Relaxed structures: P-62m Pd2Si(10-10) on Pnma Ba3GeO(010)

5 cells of Pd2Si(10-10) on 2 of Ba3GeO(010), with [1-213] along [001]; the film is strained by +4.1% and −3.1% in the plane and −0.3% along its normal. The learned potential PET-MAD placed the film on the substrate, for up to three pairs of terminations. DFT then relaxed up to 6 Å on each side of the interface, with the rest of the substrate held and the rest of the film rigid, and the same atoms of each slab alone.

The interface (60 Ba, 20 Ge, 20 O, 90 Pd and 45 Si atoms), relaxed in r2SCAN+rVV10:
235
Lattice="7.5074 0 0 0 15.1718 0 0 0 56" pbc="T T F"
O 4.145 3.684 6.511
O 4.145 11.27 6.511
Ba 5.199 1.669 6.573
Ba 5.199 9.255 6.573
Ba 5.694 5.381 6.681
Ba 5.694 12.967 6.681
Ba 2.91 3.92 8.651
Ba 2.91 11.506 8.651
Ba 0.664 0.147 8.832
Ge 7.208 3.423 8.809
Ba 0.664 7.733 8.832
Ge 7.208 11.009 8.809
Ge 3.862 7.307 8.908
Ge 3.862 14.893 8.908
Ba 5.843 5.399 11.039
Ba 5.843 12.985 11.039
Ba 5.333 1.646 11.063
Ba 5.333 9.232 11.063
O 0.057 7.572 11.393
O 0.057 15.158 11.393
O 3.684 3.782 11.488
O 3.684 11.368 11.488
Ba 1.61 2.164 11.884
Ba 2.143 5.957 11.884
Ba 1.61 9.75 11.884
Ba 2.143 13.543 11.884
Ge 3.682 0.236 14.156
Ba 4.296 3.687 14.156
Ge 0.071 4.029 14.156
Ba 6.965 7.48 14.156
Ge 3.682 7.822 14.156
Ba 4.296 11.273 14.156
Ge 0.071 11.615 14.156
Ba 6.965 15.066 14.156
Ba 1.61 2.164 16.429
Ba 2.143 5.957 16.429
Ba 1.61 9.75 16.429
Ba 2.143 13.543 16.429
O 0 0 16.831
O 3.754 3.793 16.831
O 0 7.586 16.831
O 3.754 11.379 16.831
Ba 5.364 1.629 17.234
Ba 5.897 5.422 17.234
Ba 5.364 9.215 17.234
Ba 5.897 13.008 17.234
Ba 0.542 0.106 19.507
Ge 7.436 3.557 19.507
Ba 3.212 3.899 19.507
Ge 3.825 7.35 19.507
Ba 0.542 7.692 19.507
Ge 7.436 11.143 19.507
Ba 3.212 11.485 19.507
Ge 3.825 14.936 19.507
Ba 5.364 1.629 21.779
Ba 5.897 5.422 21.779
Ba 5.364 9.215 21.779
Ba 5.897 13.008 21.779
O 0 0 22.182
O 3.754 3.793 22.182
O 0 7.586 22.182
O 3.754 11.379 22.182
Ba 1.61 2.164 22.584
Ba 2.143 5.957 22.584
Ba 1.61 9.75 22.584
Ba 2.143 13.543 22.584
Ge 3.682 0.236 24.857
Ba 4.296 3.687 24.857
Ge 0.071 4.029 24.857
Ba 6.965 7.48 24.857
Ge 3.682 7.822 24.857
Ba 4.296 11.273 24.857
Ge 0.071 11.615 24.857
Ba 6.965 15.066 24.857
Ba 1.61 2.164 27.13
Ba 2.143 5.957 27.13
Ba 1.61 9.75 27.13
Ba 2.143 13.543 27.13
O 0.018 0.094 27.267
O 7.421 7.599 27.266
O 3.821 3.892 27.409
O 3.783 11.426 27.386
Ba 5.525 9.318 27.839
Ba 5.967 13.257 27.842
Ba 5.45 1.822 28.004
Ba 5.923 5.529 28.129
Ge 3.658 7.444 29.847
Ge 7.499 11.316 29.901
Ba 3.206 11.716 29.938
Ge 3.882 14.929 29.913
Ge 7.294 3.219 30.392
Ba 2.842 4.408 30.888
Ba 1.04 0.075 31.325
Ba 5.722 9.088 31.774
Ba 1.931 9.32 32.07
O 4.049 10.804 32.1
Ba 5.671 12.788 32.231
Ba 4.907 1.599 32.445
Ba 6.385 5.362 32.663
O 4.221 4.029 33.165
Pd 0.314 2.089 34.155
Pd 1.88 5.792 34.268
Pd 4.264 11.062 34.332
Pd 6.662 14.56 34.274
Pd 3.236 8.336 34.503
Si 1.17 13.376 34.58
Si 2.28 0.899 34.721
Si 3.669 4.295 34.687
Si 6.641 10.187 34.78
Pd 3.571 13.956 34.829
Si 5.501 7.702 34.854
Pd 0.416 8.077 34.858
Pd 1.474 10.994 34.866
Pd 5.337 1.427 35.433
Pd 7.228 4.709 35.565
Pd 2.151 3.117 36.009
Pd 6.579 12.336 36.016
Pd 3.859 6.242 36.113
Pd 0.531 0.304 36.356
Pd 4.909 9.479 36.427
Si 7.072 2.612 36.519
Si 1.263 6.251 36.511
Si 4 11.928 36.492
Si 5.357 14.478 36.484
Si 2.351 8.902 36.582
Pd 4.84 3.769 36.765
Pd 1.807 12.954 36.891
Pd 3.243 0.686 36.951
Pd 6.376 6.976 36.967
Pd 0.172 9.869 37.023
Si 3.267 2.72 38.331
Pd 2.388 5.054 38.31
Pd 0.914 2.077 38.424
Si 4.793 5.7 38.356
Pd 3.797 8.009 38.41
Pd 2.602 10.639 38.383
Pd 5.38 11.245 38.419
Si 0.245 11.832 38.391
Pd 6.803 14.081 38.384
Pd 5.628 1.529 38.471
Pd 7.098 4.556 38.533
Pd 1.084 7.588 38.535
Si 6.102 8.833 38.504
Pd 4.051 13.677 38.493
Si 1.646 14.871 38.458
Pd 3.272 0.796 39.889
Pd 4.774 3.831 39.889
Pd 6.275 6.865 39.889
Pd 0.269 9.899 39.889
Pd 1.771 12.934 39.889
Si 6.957 2.733 40.267
Si 0.951 5.767 40.267
Si 2.452 8.801 40.267
Si 3.954 11.836 40.267
Si 5.455 14.87 40.267
Pd 0.571 0.267 40.61
Pd 2.073 3.302 40.61
Pd 3.574 6.336 40.61
Pd 5.076 9.37 40.61
Pd 6.577 12.405 40.61
Pd 5.072 1.785 41.787
Pd 6.574 4.819 41.787
Pd 0.568 7.854 41.787
Pd 2.07 10.888 41.787
Pd 3.571 13.923 41.787
Si 2.453 1.213 42.131
Si 3.954 4.248 42.131
Si 5.456 7.282 42.131
Si 6.957 10.316 42.131
Si 0.952 13.351 42.131
Pd 0.268 2.316 42.506
Pd 1.77 5.35 42.506
Pd 3.271 8.384 42.506
Pd 4.773 11.419 42.506
Pd 6.274 14.453 42.506
Pd 3.853 0.497 43.99
Si 6.2 1.212 43.988
Pd 2.583 3.03 43.986
Pd 5.355 3.531 43.99
Si 0.194 4.246 43.988
Pd 4.085 6.064 43.986
Pd 6.856 6.566 43.99
Si 1.696 7.281 43.988
Pd 5.586 9.099 43.986
Pd 0.85 9.6 43.99
Si 3.197 10.315 43.988
Pd 7.087 12.133 43.986
Pd 2.352 12.634 43.99
Si 4.699 13.349 43.988
Pd 1.081 15.168 43.986
Pd 0.265 2.311 45.464
Pd 1.766 5.346 45.464
Pd 3.268 8.38 45.464
Pd 4.769 11.414 45.464
Pd 6.271 14.449 45.464
Si 2.468 1.21 45.814
Si 3.97 4.244 45.814
Si 5.471 7.279 45.814
Si 6.973 10.313 45.814
Si 0.967 13.347 45.814
Pd 5.091 1.769 46.172
Pd 6.593 4.804 46.172
Pd 0.587 7.838 46.172
Pd 2.088 10.872 46.172
Pd 3.59 13.907 46.172
Pd 0.635 0.226 47.28
Pd 2.136 3.26 47.28
Pd 3.638 6.295 47.28
Pd 5.139 9.329 47.28
Pd 6.641 12.363 47.28
Si 7.031 2.697 47.721
Si 1.025 5.731 47.721
Si 2.527 8.766 47.721
Si 4.028 11.8 47.721
Si 5.53 14.835 47.721
Pd 3.288 0.784 48.056
Pd 4.79 3.819 48.056
Pd 6.291 6.853 48.056
Pd 0.285 9.887 48.056
Pd 1.787 12.922 48.056
Pd 5.661 1.487 49.256
Pd 7.162 4.521 49.256
Pd 1.156 7.555 49.256
Pd 2.658 10.59 49.256
Pd 4.159 13.624 49.256
Pd 1.017 1.927 49.522
Si 3.288 2.681 49.503
Pd 2.519 4.961 49.522
Si 4.79 5.716 49.503
Pd 4.02 7.996 49.522
Si 6.291 8.75 49.503
Pd 5.522 11.03 49.522
Si 0.285 11.784 49.503
Pd 7.023 14.065 49.522
Si 1.787 14.819 49.503

The strained slab of P-62m Pd2Si(10-10) alone (90 Pd and 45 Si atoms), relaxed in r2SCAN+rVV10:
135
Lattice="7.5074 0 0 0 15.1718 0 0 0 28.8" pbc="T T F"
Pd 0.229 2.054 6.796
Pd 1.863 5.541 6.88
Pd 3.207 8.392 6.927
Pd 4.599 11.393 6.86
Pd 6.329 14.501 6.875
Si 2.448 1.338 7.232
Si 6.713 10.224 7.228
Si 0.956 13.398 7.215
Pd 4.893 1.811 7.342
Si 3.702 3.999 7.26
Si 5.491 7.77 7.254
Pd 1.539 11.002 7.318
Pd 0.447 8.042 7.364
Pd 3.428 14.101 7.444
Pd 6.818 4.613 7.857
Pd 3.998 6.152 8.373
Pd 6.63 12.327 8.583
Pd 0.66 0.196 8.72
Pd 1.836 3.372 8.723
Si 6.837 2.474 8.928
Pd 4.845 9.524 8.861
Si 0.99 5.917 8.982
Si 2.336 8.83 8.998
Si 4.029 12.028 8.985
Si 5.397 14.862 8.956
Pd 4.705 3.694 9.428
Pd 6.337 6.998 9.399
Pd 1.814 12.879 9.413
Pd 3.265 0.901 9.452
Pd 0.168 9.873 9.465
Pd 2.399 5.168 10.805
Si 4.794 5.722 10.782
Pd 3.785 7.973 10.834
Pd 6.813 14.131 10.829
Pd 5.579 1.481 10.915
Pd 0.779 2.004 10.88
Si 3.076 2.797 10.917
Pd 7.113 4.59 10.895
Pd 1.064 7.616 10.91
Si 6.084 8.849 10.937
Pd 2.594 10.579 10.852
Pd 5.344 11.243 10.897
Si 0.205 11.831 10.868
Pd 4.057 13.733 10.886
Si 1.686 14.862 10.882
Pd 3.258 0.803 12.347
Pd 4.76 3.837 12.347
Pd 6.261 6.871 12.347
Pd 0.255 9.906 12.347
Pd 1.757 12.94 12.347
Si 6.943 2.739 12.724
Si 0.937 5.773 12.724
Si 2.438 8.807 12.724
Si 3.94 11.842 12.724
Si 5.441 14.876 12.724
Pd 0.557 0.273 13.068
Pd 2.059 3.308 13.068
Pd 3.56 6.342 13.068
Pd 5.062 9.377 13.068
Pd 6.563 12.411 13.068
Pd 5.058 1.791 14.245
Pd 6.56 4.826 14.245
Pd 0.554 7.86 14.245
Pd 2.055 10.894 14.245
Pd 3.557 13.929 14.245
Si 2.439 1.22 14.589
Si 3.94 4.254 14.589
Si 5.442 7.288 14.589
Si 6.943 10.323 14.589
Si 0.937 13.357 14.589
Pd 0.254 2.322 14.964
Pd 1.756 5.356 14.964
Pd 3.257 8.391 14.964
Pd 4.759 11.425 14.964
Pd 6.26 14.459 14.964
Pd 1.067 0.002 16.444
Pd 3.839 0.503 16.448
Si 6.186 1.218 16.446
Pd 2.569 3.036 16.444
Pd 5.341 3.538 16.448
Si 0.18 4.253 16.446
Pd 4.071 6.071 16.444
Pd 6.842 6.572 16.448
Si 1.682 7.287 16.446
Pd 5.572 9.105 16.444
Pd 0.836 9.606 16.448
Si 3.183 10.321 16.446
Pd 7.073 12.139 16.444
Pd 2.338 12.641 16.448
Si 4.685 13.356 16.446
Pd 0.251 2.317 17.922
Pd 1.752 5.352 17.922
Pd 3.254 8.386 17.922
Pd 4.755 11.421 17.922
Pd 6.257 14.455 17.922
Si 2.454 1.216 18.272
Si 3.956 4.25 18.272
Si 5.457 7.285 18.272
Si 6.959 10.319 18.272
Si 0.953 13.354 18.272
Pd 5.077 1.775 18.63
Pd 6.579 4.81 18.63
Pd 0.573 7.844 18.63
Pd 2.074 10.879 18.63
Pd 3.576 13.913 18.63
Pd 0.621 0.232 19.738
Pd 2.122 3.266 19.738
Pd 3.624 6.301 19.738
Pd 5.125 9.335 19.738
Pd 6.627 12.369 19.738
Si 7.017 2.703 20.179
Si 1.011 5.738 20.179
Si 2.513 8.772 20.179
Si 4.014 11.806 20.179
Si 5.516 14.841 20.179
Pd 3.274 0.79 20.514
Pd 4.776 3.825 20.514
Pd 6.277 6.859 20.514
Pd 0.271 9.893 20.514
Pd 1.773 12.928 20.514
Pd 5.647 1.493 21.714
Pd 7.148 4.527 21.714
Pd 1.142 7.562 21.714
Pd 2.644 10.596 21.714
Pd 4.145 13.63 21.714
Pd 1.003 1.933 21.979
Si 3.274 2.687 21.961
Pd 2.505 4.968 21.979
Si 4.776 5.722 21.961
Pd 4.006 8.002 21.979
Si 6.277 8.756 21.961
Pd 5.508 11.036 21.979
Si 0.271 11.791 21.961
Pd 7.009 14.071 21.979
Si 1.773 14.825 21.961

The interface (60 Ba, 20 Ge, 20 O, 90 Pd and 45 Si atoms), relaxed in r2SCAN+rVV10:
235
Lattice="7.5074 0 0 0 15.1718 0 0 0 57.6" pbc="T T F"
O 4.145 3.684 7.1
O 4.145 11.27 7.1
Ba 5.199 1.669 7.162
Ba 5.199 9.255 7.162
Ba 5.694 5.381 7.269
Ba 5.694 12.967 7.269
Ba 2.91 3.92 9.24
Ba 2.91 11.506 9.24
Ba 0.664 0.147 9.42
Ge 7.208 3.423 9.398
Ba 0.664 7.733 9.42
Ge 7.208 11.009 9.398
Ge 3.862 7.307 9.496
Ge 3.862 14.893 9.496
Ba 5.843 5.399 11.627
Ba 5.843 12.985 11.627
Ba 5.333 1.646 11.652
Ba 5.333 9.232 11.652
O 0.057 7.572 11.982
O 0.057 15.158 11.982
O 3.684 3.782 12.077
O 3.684 11.368 12.077
Ba 1.61 2.164 12.472
Ba 2.143 5.957 12.472
Ba 1.61 9.75 12.472
Ba 2.143 13.543 12.472
Ge 3.682 0.236 14.745
Ba 4.296 3.687 14.745
Ge 0.071 4.029 14.745
Ba 6.965 7.48 14.745
Ge 3.682 7.822 14.745
Ba 4.296 11.273 14.745
Ge 0.071 11.615 14.745
Ba 6.965 15.066 14.745
Ba 1.61 2.164 17.017
Ba 2.143 5.957 17.017
Ba 1.61 9.75 17.017
Ba 2.143 13.543 17.017
O 0 0 17.42
O 3.754 3.793 17.42
O 0 7.586 17.42
O 3.754 11.379 17.42
Ba 5.364 1.629 17.823
Ba 5.897 5.422 17.823
Ba 5.364 9.215 17.823
Ba 5.897 13.008 17.823
Ba 0.542 0.106 20.095
Ge 7.436 3.557 20.095
Ba 3.212 3.899 20.095
Ge 3.825 7.35 20.095
Ba 0.542 7.692 20.095
Ge 7.436 11.143 20.095
Ba 3.212 11.485 20.095
Ge 3.825 14.936 20.095
Ba 5.364 1.629 22.368
Ba 5.897 5.422 22.368
Ba 5.364 9.215 22.368
Ba 5.897 13.008 22.368
O 0 0 22.771
O 3.754 3.793 22.771
O 0 7.586 22.771
O 3.754 11.379 22.771
Ba 1.61 2.164 23.173
Ba 2.143 5.957 23.173
Ba 1.61 9.75 23.173
Ba 2.143 13.543 23.173
Ge 3.682 0.236 25.446
Ba 4.296 3.687 25.446
Ge 0.071 4.029 25.446
Ba 6.965 7.48 25.446
Ge 3.682 7.822 25.446
Ba 4.296 11.273 25.446
Ge 0.071 11.615 25.446
Ba 6.965 15.066 25.446
Ba 1.61 2.164 27.718
Ba 2.143 5.957 27.718
Ba 1.61 9.75 27.718
Ba 2.143 13.543 27.718
O 7.474 7.676 27.841
O 3.795 3.904 28.039
O 3.76 11.438 28.08
O 7.485 0.011 28.154
Ba 5.375 1.841 28.41
Ba 5.854 13.099 28.438
Ba 5.956 5.644 28.557
Ba 5.543 9.358 28.557
Ge 0.107 3.442 30.303
Ge 3.644 15.044 30.266
Ge 3.74 7.455 30.413
Ge 7.372 11.249 30.692
Ba 0.233 0.123 30.825
Ba 3.224 11.748 30.82
Ba 3.241 4.191 30.977
Ba 1.536 8.685 32.384
O 4.328 3.384 33.026
Ba 5.274 8.617 32.974
O 3.576 10.565 33.036
Ba 6.505 4.497 33.088
Ba 3.655 1.044 33.198
Ba 6.282 12.383 33.653
Si 3.096 10.906 34.602
Pd 2.283 6.468 35.148
Pd 4.14 3.662 35.221
Pd 1.352 12.447 35.197
Pd 1.05 9.611 35.334
Pd 5.751 0.397 35.381
Si 4.632 6.045 35.544
Si 0.491 14.712 35.566
Si 6.387 2.64 35.73
Pd 6.882 7.109 35.727
Si 3.217 8.599 35.684
Pd 1.016 3.736 35.835
Pd 5.252 9.976 35.926
Pd 4.061 12.804 35.884
Pd 2.489 0.883 35.98
Pd 6.107 4.702 37.139
Si 0.888 5.756 37.132
Si 7.042 8.886 37.313
Si 4.15 14.869 37.276
Pd 4.832 2.079 37.442
Si 2.55 2.812 37.38
Pd 3.277 5.132 37.419
Pd 0.204 11.218 37.381
Pd 6.445 13.945 37.384
Pd 0.165 1.479 37.539
Pd 4.652 7.622 37.492
Pd 1.813 7.987 37.489
Si 5.423 11.791 37.475
Pd 1.696 13.8 37.553
Pd 3.012 10.604 37.676
Pd 0.875 3.892 38.788
Pd 6.959 6.856 38.802
Pd 2.561 0.855 38.889
Pd 5.457 9.877 38.879
Pd 3.948 13.002 38.867
Si 4.79 5.742 39.242
Si 1.677 11.928 39.209
Si 6.265 2.778 39.253
Si 3.253 8.787 39.284
Si 0.299 14.855 39.264
Pd 5.24 0.266 39.531
Pd 3.585 3.364 39.609
Pd 0.601 9.368 39.599
Pd 2.036 6.272 39.688
Pd 6.545 12.352 39.693
Pd 0.649 1.805 40.752
Pd 6.655 4.839 40.752
Pd 5.154 7.873 40.752
Pd 3.652 10.908 40.752
Pd 2.151 13.942 40.752
Si 3.269 1.233 41.096
Si 1.767 4.267 41.096
Si 0.266 7.302 41.096
Si 6.272 10.336 41.096
Si 4.77 13.37 41.096
Pd 5.453 2.335 41.471
Pd 3.952 5.37 41.471
Pd 2.45 8.404 41.471
Pd 0.949 11.438 41.471
Pd 6.955 14.473 41.471
Pd 4.64 0.015 42.951
Pd 1.868 0.517 42.954
Si 7.029 1.232 42.953
Pd 3.139 3.05 42.951
Pd 0.367 3.551 42.954
Si 5.527 4.266 42.953
Pd 1.637 6.084 42.951
Pd 6.373 6.585 42.954
Si 4.026 7.3 42.953
Pd 0.136 9.118 42.951
Pd 4.871 9.62 42.954
Si 2.524 10.335 42.953
Pd 6.142 12.153 42.951
Pd 3.37 12.654 42.954
Si 1.023 13.369 42.953
Pd 5.452 2.333 44.434
Pd 3.951 5.368 44.434
Pd 2.449 8.402 44.434
Pd 0.948 11.436 44.434
Pd 6.954 14.471 44.434
Si 3.269 1.235 44.812
Si 1.767 4.269 44.812
Si 0.266 7.304 44.812
Si 6.272 10.338 44.812
Si 4.771 13.372 44.812
Pd 0.646 1.804 45.155
Pd 6.652 4.838 45.155
Pd 5.15 7.873 45.155
Pd 3.649 10.907 45.155
Pd 2.147 13.941 45.155
Pd 5.082 0.247 46.24
Pd 3.58 3.282 46.24
Pd 2.079 6.316 46.24
Pd 0.577 9.351 46.24
Pd 6.583 12.385 46.24
Si 6.289 2.776 46.636
Si 4.788 5.81 46.636
Si 3.286 8.844 46.636
Si 1.785 11.879 46.636
Si 0.283 14.913 46.636
Pd 2.455 0.82 47.057
Pd 0.953 3.855 47.057
Pd 6.959 6.889 47.057
Pd 5.458 9.924 47.057
Pd 3.956 12.958 47.057
Pd 4.83 2.018 48.377
Pd 3.329 5.053 48.377
Pd 1.827 8.087 48.377
Pd 0.326 11.121 48.377
Pd 6.332 14.156 48.377
Pd 0.17 1.565 48.515
Pd 6.176 4.6 48.515
Pd 4.674 7.634 48.515
Pd 3.173 10.668 48.515
Pd 1.671 13.703 48.515
Si 2.505 2.742 48.609
Si 1.003 5.776 48.609
Si 7.009 8.811 48.609
Si 5.508 11.845 48.609
Si 4.006 14.88 48.609
Pd 2.465 0.828 50.06
Pd 0.963 3.862 50.06
Pd 6.969 6.896 50.06
Pd 5.468 9.931 50.06
Pd 3.966 12.965 50.06
Si 6.287 2.753 50.243
Si 4.785 5.787 50.243
Si 3.284 8.822 50.243
Si 1.782 11.856 50.243
Si 0.281 14.89 50.243
Pd 5.529 0.482 50.534
Pd 4.028 3.516 50.534
Pd 2.526 6.551 50.534
Pd 1.025 9.585 50.534
Pd 7.031 12.619 50.534

The strained slab of P-62m Pd2Si(10-10) alone (90 Pd and 45 Si atoms), relaxed in r2SCAN+rVV10:
135
Lattice="7.5074 0 0 0 15.1718 0 0 0 28.8" pbc="T T F"
Pd 3.952 3.514 6.833
Pd 0.949 9.586 6.817
Pd 5.595 0.581 6.873
Pd 2.621 6.622 6.902
Pd 7.126 12.634 6.894
Si 6.244 2.901 7.155
Si 4.842 5.718 7.166
Si 3.235 8.971 7.157
Si 1.858 11.786 7.167
Si 0.309 14.924 7.158
Pd 2.487 0.847 7.33
Pd 7.02 6.833 7.342
Pd 5.44 10.034 7.335
Pd 0.947 3.955 7.353
Pd 4.025 12.932 7.368
Pd 4.661 7.66 8.746
Si 6.987 8.82 8.718
Pd 0.148 1.619 8.818
Si 2.49 2.763 8.773
Si 1.075 5.837 8.825
Si 5.576 11.883 8.837
Pd 1.676 13.692 8.825
Si 4.045 14.92 8.753
Pd 4.826 2.08 9.015
Pd 6.173 4.619 9.004
Pd 3.372 5.056 9.032
Pd 1.828 8.169 9.013
Pd 3.18 10.703 9.013
Pd 0.375 11.105 9.034
Pd 6.36 14.2 9.009
Pd 2.436 0.813 10.301
Pd 0.962 3.863 10.332
Pd 6.94 6.939 10.313
Pd 5.473 9.895 10.32
Pd 3.959 13.015 10.332
Si 6.289 2.767 10.775
Si 4.782 5.862 10.775
Si 3.295 8.836 10.772
Si 1.78 11.924 10.782
Si 0.285 14.937 10.76
Pd 5.064 0.28 11.144
Pd 2.062 6.34 11.136
Pd 6.563 12.381 11.145
Pd 3.531 3.257 11.182
Pd 0.538 9.343 11.194
Pd 0.652 1.825 12.245
Pd 6.658 4.859 12.245
Pd 5.156 7.894 12.245
Pd 3.655 10.928 12.245
Pd 2.153 13.963 12.245
Si 3.271 1.253 12.589
Si 1.77 4.288 12.589
Si 0.268 7.322 12.589
Si 6.274 10.356 12.589
Si 4.773 13.391 12.589
Pd 5.456 2.356 12.964
Pd 3.954 5.39 12.964
Pd 2.453 8.424 12.964
Pd 0.952 11.459 12.964
Pd 6.957 14.493 12.964
Pd 4.643 0.036 14.444
Pd 1.871 0.537 14.447
Si 7.031 1.252 14.446
Pd 3.141 3.07 14.444
Pd 0.369 3.571 14.447
Si 5.53 4.286 14.446
Pd 1.64 6.104 14.444
Pd 6.375 6.606 14.447
Si 4.028 7.321 14.446
Pd 0.138 9.139 14.444
Pd 4.874 9.64 14.447
Si 2.527 10.355 14.446
Pd 6.144 12.173 14.444
Pd 3.372 12.674 14.447
Si 1.025 13.39 14.446
Pd 5.455 2.354 15.927
Pd 3.953 5.388 15.927
Pd 2.452 8.422 15.927
Pd 0.95 11.457 15.927
Pd 6.956 14.491 15.927
Si 3.271 1.255 16.305
Si 1.77 4.29 16.305
Si 0.269 7.324 16.305
Si 6.274 10.358 16.305
Si 4.773 13.393 16.305
Pd 0.648 1.824 16.648
Pd 6.654 4.859 16.648
Pd 5.153 7.893 16.648
Pd 3.651 10.928 16.648
Pd 2.15 13.962 16.648
Pd 5.084 0.268 17.733
Pd 3.583 3.302 17.733
Pd 2.081 6.337 17.733
Pd 0.58 9.371 17.733
Pd 6.586 12.405 17.733
Si 6.292 2.796 18.129
Si 4.79 5.83 18.129
Si 3.289 8.865 18.129
Si 1.787 11.899 18.129
Si 0.286 14.933 18.129
Pd 2.457 0.841 18.55
Pd 0.956 3.875 18.55
Pd 6.962 6.91 18.55
Pd 5.46 9.944 18.55
Pd 3.959 12.978 18.55
Pd 4.833 2.039 19.87
Pd 3.331 5.073 19.87
Pd 1.83 8.107 19.87
Pd 0.328 11.142 19.87
Pd 6.334 14.176 19.87
Pd 0.172 1.586 20.008
Pd 6.178 4.62 20.008
Pd 4.677 7.654 20.008
Pd 3.175 10.689 20.008
Pd 1.674 13.723 20.008
Si 2.507 2.762 20.102
Si 1.006 5.797 20.102
Si 7.012 8.831 20.102
Si 5.51 11.866 20.102
Si 4.009 14.9 20.102
Pd 2.467 0.848 21.553
Pd 0.966 3.882 21.553
Pd 6.972 6.917 21.553
Pd 5.47 9.951 21.553
Pd 3.969 12.985 21.553
Si 6.289 2.773 21.736
Si 4.788 5.808 21.736
Si 3.286 8.842 21.736
Si 1.785 11.876 21.736
Si 0.283 14.911 21.736
Pd 5.532 0.502 22.027
Pd 4.03 3.537 22.027
Pd 2.529 6.571 22.027
Pd 1.027 9.605 22.027
Pd 7.033 12.64 22.027
